Relaxed structures from a DFT study of HBr adsorbed on Mo(110) precovered with 5.3 Br per nm²

They can include metastable forms and reference structures, such as a clean host or a free molecule. Learned potentials proposed many of the starting structures, and made any amorphous part.

A slab (Br7HMo64), relaxed in rev-vdW-DF2 with the first 32 atoms held:
72
Lattice="10.9074 0 0 -3.6358 10.2836 0 0 0 25" pbc="T T F"
Mo 0 0 6
Mo 2.727 0 6
Mo 5.454 0 6
Mo 8.181 0 6
Mo -0.909 2.571 6
Mo 1.818 2.571 6
Mo 4.545 2.571 6
Mo 7.272 2.571 6
Mo -1.818 5.142 6
Mo 0.909 5.142 6
Mo 3.636 5.142 6
Mo 6.363 5.142 6
Mo -2.727 7.713 6
Mo 0 7.713 6
Mo 2.727 7.713 6
Mo 5.454 7.713 6
Mo 0.909 1.285 8.226
Mo 3.636 1.285 8.226
Mo 6.363 1.285 8.226
Mo 9.089 1.285 8.226
Mo 0 3.856 8.226
Mo 2.727 3.856 8.226
Mo 5.454 3.856 8.226
Mo 8.181 3.856 8.226
Mo -0.909 6.427 8.226
Mo 1.818 6.427 8.226
Mo 4.545 6.427 8.226
Mo 7.272 6.427 8.226
Mo -1.818 8.998 8.226
Mo 0.909 8.998 8.226
Mo 3.636 8.998 8.226
Mo 6.363 8.998 8.226
Mo -2.711 7.718 10.443
Mo 2.717 7.724 10.42
Mo 1.827 10.28 10.448
Mo 10.895 0.008 10.481
Mo -0.907 2.57 10.49
Mo 1.806 2.575 10.468
Mo 4.542 2.564 10.457
Mo 7.27 2.57 10.48
Mo -1.813 5.126 10.452
Mo 0.914 5.146 10.461
Mo 3.643 5.139 10.48
Mo 6.363 5.153 10.453
Mo 0.01 7.709 10.463
Mo 5.454 7.718 10.476
Mo -0.921 10.279 10.462
Mo 4.54 10.273 10.457
Mo 3.632 1.328 12.604
Mo 6.392 1.263 12.594
Mo 2.745 3.831 12.602
Mo 8.151 3.882 12.577
Mo 1.833 6.393 12.632
Mo 7.281 6.401 12.636
Mo -0.941 6.45 12.593
Mo 4.468 6.474 12.566
Mo 0.963 8.929 12.601
Mo -1.87 9.023 12.631
Mo 3.592 9.037 12.649
Mo 6.447 8.961 12.603
Mo 0.98 1.265 12.674
Mo 9.061 1.276 12.707
Mo 0.003 3.898 12.699
Mo 5.448 3.86 12.724
Br 5.765 5.712 14.734
Br -0.548 8.114 14.733
Br 5.134 2.004 14.772
Br 9.254 3.091 14.775
Br 1.717 4.784 14.841
Br 5.113 9.646 14.765
Br 1.25 1.056 15.405
H 1.369 2.466 15.803

A slab (Br7HMo64), relaxed in rev-vdW-DF2 with the first 32 atoms held:
72
Lattice="10.9074 0 0 -3.6358 10.2836 0 0 0 25" pbc="T T F"
Mo 0 0 6
Mo 2.727 0 6
Mo 5.454 0 6
Mo 8.181 0 6
Mo -0.909 2.571 6
Mo 1.818 2.571 6
Mo 4.545 2.571 6
Mo 7.272 2.571 6
Mo -1.818 5.142 6
Mo 0.909 5.142 6
Mo 3.636 5.142 6
Mo 6.363 5.142 6
Mo -2.727 7.713 6
Mo 0 7.713 6
Mo 2.727 7.713 6
Mo 5.454 7.713 6
Mo 0.909 1.285 8.226
Mo 3.636 1.285 8.226
Mo 6.363 1.285 8.226
Mo 9.089 1.285 8.226
Mo 0 3.856 8.226
Mo 2.727 3.856 8.226
Mo 5.454 3.856 8.226
Mo 8.181 3.856 8.226
Mo -0.909 6.427 8.226
Mo 1.818 6.427 8.226
Mo 4.545 6.427 8.226
Mo 7.272 6.427 8.226
Mo -1.818 8.998 8.226
Mo 0.909 8.998 8.226
Mo 3.636 8.998 8.226
Mo 6.363 8.998 8.226
Mo 7.277 2.574 10.446
Mo 3.627 5.125 10.445
Mo 9.087 5.124 10.446
Mo -2.718 7.73 10.445
Mo 2.729 7.73 10.447
Mo 4.539 10.28 10.445
Mo 0.009 0.01 10.461
Mo 5.46 0.002 10.475
Mo 1.803 2.576 10.492
Mo 4.536 2.561 10.459
Mo 9.992 2.569 10.474
Mo 0.902 5.148 10.469
Mo 6.358 5.141 10.462
Mo 0.007 7.709 10.472
Mo 5.459 7.712 10.462
Mo -0.896 10.278 10.494
Mo 6.433 1.251 12.612
Mo 9.015 1.317 12.608
Mo 8.215 3.846 12.634
Mo 5.418 3.931 12.614
Mo -0.919 6.435 12.609
Mo 1.829 6.417 12.612
Mo 7.291 6.383 12.594
Mo 4.527 6.474 12.594
Mo 6.401 8.923 12.618
Mo 3.6 9.011 12.634
Mo 0.991 1.216 12.669
Mo 3.55 1.357 12.67
Mo 2.84 3.808 12.661
Mo -0.066 3.941 12.698
Mo 0.98 8.915 12.7
Mo -1.93 9.046 12.668
Br 5.007 0.605 14.732
Br -0.476 2.011 14.72
Br 6.922 4.726 14.747
Br -0.729 7.984 14.748
Br 4.892 8.131 14.747
Br 1.661 4.85 14.755
H 2.035 0.742 15.665
Br 2.089 0.71 17.117

A slab (Br7HMo64), relaxed in rev-vdW-DF2 with the first 32 atoms held:
72
Lattice="10.9074 0 0 -3.6358 10.2836 0 0 0 25" pbc="T T F"
Mo 0 0 6
Mo 2.727 0 6
Mo 5.454 0 6
Mo 8.181 0 6
Mo -0.909 2.571 6
Mo 1.818 2.571 6
Mo 4.545 2.571 6
Mo 7.272 2.571 6
Mo -1.818 5.142 6
Mo 0.909 5.142 6
Mo 3.636 5.142 6
Mo 6.363 5.142 6
Mo -2.727 7.713 6
Mo 0 7.713 6
Mo 2.727 7.713 6
Mo 5.454 7.713 6
Mo 0.909 1.285 8.226
Mo 3.636 1.285 8.226
Mo 6.363 1.285 8.226
Mo 9.089 1.285 8.226
Mo 0 3.856 8.226
Mo 2.727 3.856 8.226
Mo 5.454 3.856 8.226
Mo 8.181 3.856 8.226
Mo -0.909 6.427 8.226
Mo 1.818 6.427 8.226
Mo 4.545 6.427 8.226
Mo 7.272 6.427 8.226
Mo -1.818 8.998 8.226
Mo 0.909 8.998 8.226
Mo 3.636 8.998 8.226
Mo 6.363 8.998 8.226
Mo 0.001 0.014 10.431
Mo 1.818 2.556 10.431
Mo 6.359 5.159 10.449
Mo 2.731 7.696 10.447
Mo 5.464 0.008 10.468
Mo 8.173 0.003 10.471
Mo -0.894 2.575 10.454
Mo 4.552 2.567 10.473
Mo 7.262 2.563 10.469
Mo 0.903 5.143 10.475
Mo 3.631 5.135 10.47
Mo 9.088 5.135 10.455
Mo -2.719 7.711 10.479
Mo -0.001 7.714 10.464
Mo 5.458 7.72 10.472
Mo -0.924 10.277 10.458
Mo 9.098 1.228 12.554
Mo 3.621 1.341 12.562
Mo 0.075 3.819 12.579
Mo 5.52 3.824 12.603
Mo 2.704 3.901 12.635
Mo 8.162 3.909 12.627
Mo 7.296 6.38 12.604
Mo 1.809 6.469 12.601
Mo 0.934 8.947 12.625
Mo 3.567 9.032 12.604
Mo 6.385 8.952 12.635
Mo -1.898 9.052 12.598
Mo 0.909 1.283 12.686
Mo 6.362 1.286 12.743
Mo -0.912 6.427 12.704
Mo 4.544 6.429 12.711
Br 7.851 0.267 14.761
Br 4.872 2.303 14.761
Br -1.205 4.511 14.794
Br 2.896 5.538 14.792
Br 6.187 7.306 14.783
Br -0.602 8.286 14.752
Br 0.851 1.248 15.445
H 0.234 2.565 15.646

A slab (Br7HMo64), relaxed in rev-vdW-DF2 with the first 32 atoms held:
72
Lattice="10.9074 0 0 -3.6358 10.2836 0 0 0 25" pbc="T T F"
Mo 0 0 6
Mo 2.727 0 6
Mo 5.454 0 6
Mo 8.181 0 6
Mo -0.909 2.571 6
Mo 1.818 2.571 6
Mo 4.545 2.571 6
Mo 7.272 2.571 6
Mo -1.818 5.142 6
Mo 0.909 5.142 6
Mo 3.636 5.142 6
Mo 6.363 5.142 6
Mo -2.727 7.713 6
Mo 0 7.713 6
Mo 2.727 7.713 6
Mo 5.454 7.713 6
Mo 0.909 1.285 8.226
Mo 3.636 1.285 8.226
Mo 6.363 1.285 8.226
Mo 9.089 1.285 8.226
Mo 0 3.856 8.226
Mo 2.727 3.856 8.226
Mo 5.454 3.856 8.226
Mo 8.181 3.856 8.226
Mo -0.909 6.427 8.226
Mo 1.818 6.427 8.226
Mo 4.545 6.427 8.226
Mo 7.272 6.427 8.226
Mo -1.818 8.998 8.226
Mo 0.909 8.998 8.226
Mo 3.636 8.998 8.226
Mo 6.363 8.998 8.226
Mo 4.544 2.558 10.44
Mo 7.293 2.572 10.446
Mo -1.811 5.123 10.447
Mo -2.714 7.718 10.441
Mo 2.712 7.719 10.425
Mo 10.897 0.005 10.477
Mo -0.901 2.567 10.489
Mo 1.809 2.578 10.474
Mo 0.91 5.147 10.463
Mo 3.63 5.142 10.471
Mo 6.363 5.142 10.452
Mo 0.011 7.705 10.466
Mo 5.45 7.719 10.472
Mo -0.902 10.278 10.489
Mo 1.829 10.274 10.466
Mo 4.54 10.28 10.463
Mo 3.602 1.342 12.625
Mo 6.346 1.315 12.586
Mo 2.8 3.798 12.612
Mo 5.479 3.873 12.617
Mo 8.169 3.865 12.572
Mo -0.94 6.434 12.587
Mo 1.83 6.414 12.636
Mo 7.265 6.403 12.618
Mo 4.483 6.473 12.582
Mo -1.882 9.011 12.627
Mo 3.654 8.989 12.639
Mo 6.447 8.951 12.62
Mo 0.964 1.25 12.68
Mo 9.049 1.261 12.7
Mo 0.014 3.899 12.696
Mo 1.001 8.935 12.681
Br 5.772 5.559 14.722
Br 4.994 0.589 14.75
Br 9.246 3.102 14.784
Br 1.718 4.774 14.807
Br -0.704 7.963 14.751
Br 5.123 9.661 14.772
Br 1.188 1.02 15.414
H 1.393 2.412 15.829

A slab (Br7HMo64), relaxed in rev-vdW-DF2 with the first 32 atoms held:
72
Lattice="10.9074 0 0 -3.6358 10.2836 0 0 0 25" pbc="T T F"
Mo 0 0 6
Mo 2.727 0 6
Mo 5.454 0 6
Mo 8.181 0 6
Mo -0.909 2.571 6
Mo 1.818 2.571 6
Mo 4.545 2.571 6
Mo 7.272 2.571 6
Mo -1.818 5.142 6
Mo 0.909 5.142 6
Mo 3.636 5.142 6
Mo 6.363 5.142 6
Mo -2.727 7.713 6
Mo 0 7.713 6
Mo 2.727 7.713 6
Mo 5.454 7.713 6
Mo 0.909 1.285 8.226
Mo 3.636 1.285 8.226
Mo 6.363 1.285 8.226
Mo 9.089 1.285 8.226
Mo 0 3.856 8.226
Mo 2.727 3.856 8.226
Mo 5.454 3.856 8.226
Mo 8.181 3.856 8.226
Mo -0.909 6.427 8.226
Mo 1.818 6.427 8.226
Mo 4.545 6.427 8.226
Mo 7.272 6.427 8.226
Mo -1.818 8.998 8.226
Mo 0.909 8.998 8.226
Mo 3.636 8.998 8.226
Mo 6.363 8.998 8.226
Mo 3.627 5.123 10.442
Mo 9.087 5.123 10.445
Mo -2.718 7.731 10.449
Mo 2.73 7.731 10.445
Mo 4.54 10.282 10.449
Mo 0.009 0.008 10.467
Mo 5.461 0.005 10.471
Mo 1.803 2.577 10.487
Mo 4.536 2.561 10.458
Mo 7.277 2.573 10.452
Mo 9.993 2.569 10.477
Mo 0.903 5.149 10.466
Mo 6.358 5.141 10.462
Mo 0.008 7.71 10.471
Mo 5.459 7.711 10.461
Mo -0.895 10.277 10.491
Mo 6.431 1.247 12.621
Mo 9.014 1.317 12.619
Mo 8.215 3.846 12.635
Mo 5.42 3.934 12.613
Mo -0.922 6.43 12.605
Mo 1.832 6.415 12.604
Mo 7.291 6.385 12.6
Mo 4.528 6.472 12.59
Mo 6.4 8.918 12.631
Mo 3.592 9.015 12.629
Mo 0.992 1.215 12.667
Mo 3.546 1.357 12.658
Mo 2.838 3.813 12.654
Mo -0.065 3.938 12.699
Mo 0.979 8.923 12.696
Mo -1.929 9.04 12.672
Br 4.959 0.646 14.749
Br -0.439 2.035 14.721
Br 6.924 4.729 14.748
Br -0.659 7.981 14.729
Br 4.848 8.105 14.736
Br 1.678 4.861 14.756
H -3.209 9.397 15.521
Br -3.291 9.412 16.978
